Relaxed structures from a DFT study of interstitial Ge in SiGe (F-43m); an ordered alloy

They can include metastable forms, forms that only their symmetry keeps from distorting, and reference structures, such as a clean host or a free molecule. Many lattices were held, and may come from another functional. Learned potentials proposed many of the starting structures, and made any amorphous part.

A supercell with the defect (109 Ge and 108 Si atoms, charge +1, net moment 1 μB), relaxed in HSE06:
217
Lattice="-0.0001 0 -16.6403 16.6402 0 0.0001 0 -16.6402 0" pbc="T T T"
Ge 16.615 -16.61 -16.55
Ge 13.788 -13.786 -16.562
Ge 11.08 -11.079 -16.634
Ge 16.633 -11.079 -16.635
Ge 2.775 -8.323 -16.638
Ge 8.322 -8.326 -16.637
Ge 0 -5.56 -16.637
Ge 5.572 -5.572 -16.632
Ge 5.56 -0.004 -16.638
Ge 11.08 0.001 -16.634
Ge 2.911 -2.903 -16.504
Si 4.162 -12.476 -15.252
Si 9.704 -12.478 -15.251
Si 6.934 -9.709 -15.252
Si 12.477 -9.702 -15.251
Si 4.163 -6.941 -15.25
Si 9.705 -6.937 -15.252
Si 12.472 -4.168 -15.251
Si 6.937 -15.251 -15.249
Si 12.453 -15.261 -15.229
Si 1.406 -15.226 -15.226
Si 15.257 -12.452 -15.226
Si 1.388 -9.704 -15.248
Si 15.251 -6.938 -15.248
Si 1.378 -4.203 -15.214
Si 6.941 -4.164 -15.25
Si 4.205 -1.376 -15.208
Si 9.701 -1.389 -15.248
Si 15.213 -1.422 -15.23
Ge 5.546 -13.865 -13.868
Ge 11.08 -13.861 -13.852
Ge 16.634 -13.859 -13.85
Ge 2.774 -11.093 -13.866
Ge 8.319 -11.093 -13.865
Ge 13.859 -11.077 -13.85
Ge 5.55 -8.325 -13.864
Ge 11.092 -8.318 -13.864
Ge 16.638 -8.322 -13.862
Ge 8.324 -5.551 -13.863
Ge 13.864 -5.549 -13.866
Ge 0.001 -2.78 -13.856
Ge 11.09 -2.777 -13.866
Ge 2.775 -0.003 -13.853
Ge 8.319 -0.001 -13.861
Ge 13.854 0 -13.852
Ge 2.781 -5.572 -13.841
Ge 5.575 -2.783 -13.839
Si 4.164 -15.25 -12.477
Si 9.699 -15.254 -12.474
Si 15.25 -15.256 -12.475
Si 1.389 -12.474 -12.475
Si 6.933 -12.48 -12.481
Si 12.477 -12.478 -12.475
Si 4.161 -9.709 -12.48
Si 9.706 -9.706 -12.48
Si 15.251 -9.697 -12.471
Si 1.384 -6.948 -12.467
Si 6.934 -6.936 -12.479
Si 12.478 -6.933 -12.477
Si 4.164 -4.164 -12.472
Si 9.708 -4.163 -12.476
Si 15.249 -4.166 -12.476
Si 1.385 -1.389 -12.473
Si 6.951 -1.388 -12.462
Si 12.471 -1.392 -12.473
Ge 2.775 -13.864 -11.094
Ge 8.319 -13.864 -11.095
Ge 13.863 -13.867 -11.092
Ge 5.548 -11.093 -11.095
Ge 11.091 -11.09 -11.092
Ge 16.638 -11.089 -11.095
Ge 2.777 -8.326 -11.091
Ge 8.321 -8.32 -11.093
Ge 13.865 -8.313 -11.087
Ge -0.001 -5.552 -11.094
Ge 5.551 -5.55 -11.09
Ge 11.095 -5.547 -11.09
Ge 2.774 -2.777 -11.091
Ge 8.331 -2.776 -11.082
Ge 13.864 -2.776 -11.092
Ge 5.551 -0.001 -11.094
Ge 11.087 -0.001 -11.092
Ge 16.638 -0.001 -11.091
Si 1.387 -15.252 -9.712
Si 6.94 -15.254 -9.714
Si 12.473 -15.254 -9.711
Si 4.162 -12.478 -9.71
Si 9.704 -12.478 -9.709
Si 15.25 -12.474 -9.714
Si 1.385 -9.704 -9.715
Si 6.934 -9.706 -9.708
Si 12.478 -9.703 -9.707
Si 4.162 -6.937 -9.708
Si 9.707 -6.933 -9.707
Si 15.251 -6.927 -9.704
Si 1.386 -4.167 -9.711
Si 6.937 -4.163 -9.705
Si 12.48 -4.16 -9.704
Si 4.165 -1.389 -9.712
Si 9.714 -1.389 -9.699
Si 15.25 -1.389 -9.708
Ge -0.001 -13.859 -8.334
Ge 5.562 -13.861 -8.334
Ge 11.088 -13.867 -8.326
Ge 2.779 -11.079 -8.334
Ge 8.322 -11.091 -8.322
Ge 13.863 -11.092 -8.325
Ge 5.55 -8.318 -8.322
Ge 11.094 -8.317 -8.32
Ge 16.638 -8.321 -8.331
Ge 2.773 -5.552 -8.326
Ge 8.323 -5.546 -8.319
Ge 13.867 -5.541 -8.315
Ge 5.548 -2.776 -8.323
Ge 11.1 -2.773 -8.313
Ge 16.634 -2.786 -8.33
Ge 2.779 0.001 -8.333
Ge 8.321 -0.001 -8.327
Ge 13.854 -0.005 -8.329
Si 4.185 -15.261 -6.961
Si 15.237 -15.241 -6.964
Si 1.379 -12.454 -6.962
Si 1.395 -1.401 -6.965
Si 9.702 -15.254 -6.941
Si 6.938 -12.477 -6.936
Si 12.471 -12.477 -6.942
Si 4.163 -9.702 -6.936
Si 9.706 -9.703 -6.936
Si 15.248 -9.7 -6.945
Si 1.387 -6.944 -6.947
Si 6.936 -6.933 -6.935
Si 12.479 -6.93 -6.935
Si 4.162 -4.168 -6.942
Si 9.71 -4.16 -6.934
Si 15.247 -4.153 -6.927
Si 6.94 -1.392 -6.943
Si 12.489 -1.394 -6.924
Ge 0.005 -16.63 -5.612
Ge 8.321 -13.867 -5.551
Ge 13.851 -13.87 -5.562
Ge 2.852 -13.786 -5.626
Ge 0.001 -11.076 -5.56
Ge 5.563 -11.077 -5.554
Ge 11.089 -11.093 -5.55
Ge 2.774 -8.319 -5.551
Ge 13.863 -8.32 -5.551
Ge 16.633 -5.565 -5.568
Ge 2.764 -2.788 -5.565
Ge 5.562 0 -5.56
Ge 11.085 -0.006 -5.56
Ge 8.326 -8.313 -5.549
Ge 5.547 -5.549 -5.549
Ge 11.098 -5.541 -5.547
Ge 8.321 -2.775 -5.549
Ge 13.891 -2.751 -5.522
Si 1.433 -15.185 -4.286
Si 6.939 -15.256 -4.164
Si 12.448 -15.24 -4.177
Si 4.187 -12.453 -4.156
Si 9.699 -12.474 -4.164
Si 15.214 -12.444 -4.199
Si 1.385 -9.7 -4.164
Si 6.943 -9.697 -4.162
Si 12.469 -9.7 -4.166
Si 4.165 -6.938 -4.163
Si 9.71 -6.928 -4.163
Si 15.249 -6.937 -4.165
Si 1.395 -4.201 -4.189
Si 6.937 -4.167 -4.164
Si 12.487 -4.153 -4.166
Si 4.185 -1.422 -4.2
Si 9.705 -1.389 -4.163
Si 15.297 -1.331 -4.115
Ge 2.864 -16.611 -2.8
Ge 13.799 -16.631 -2.768
Ge 5.563 -13.858 -2.779
Ge 11.079 -13.86 -2.774
Ge 16.634 -13.778 -2.78
Ge 2.779 -11.079 -2.78
Ge 8.318 -11.089 -2.775
Ge 13.853 -11.076 -2.773
Ge 5.551 -8.322 -2.775
Ge 11.083 -8.321 -2.775
Ge 16.637 -8.319 -2.777
Ge 2.776 -5.561 -2.773
Ge 8.32 -5.552 -2.774
Ge 13.846 -5.566 -2.78
Ge 16.615 -2.87 -2.799
Ge 5.559 -2.781 -2.772
Ge 11.083 -2.786 -2.78
Ge 8.322 -0.002 -2.776
Si 0.311 -16.356 -2.46
Si 9.701 -15.252 -1.386
Si 4.187 -15.226 -1.367
Si 1.404 -12.452 -1.369
Si 6.938 -12.474 -1.385
Si 12.452 -12.454 -1.394
Si 4.165 -9.704 -1.385
Si 9.699 -9.704 -1.388
Si 15.249 -9.7 -1.388
Si 1.387 -6.941 -1.386
Si 6.946 -6.949 -1.389
Si 12.467 -6.943 -1.387
Si 4.2 -4.203 -1.395
Si 9.702 -4.168 -1.387
Si 15.225 -4.201 -1.378
Si 6.94 -1.389 -1.388
Si 12.447 -1.401 -1.378
Si 15.126 -15.185 -1.342
Ge 1.466 -1.574 -1.31
Ge 2.772 -13.862 -0.001
Ge 8.32 -13.864 0.002
Ge 5.548 -11.093 0.001
Ge 13.861 -8.319 0.001
Ge 11.088 -5.552 0
Ge 8.322 -2.778 0.001
Ge 13.849 -2.788 -0.01
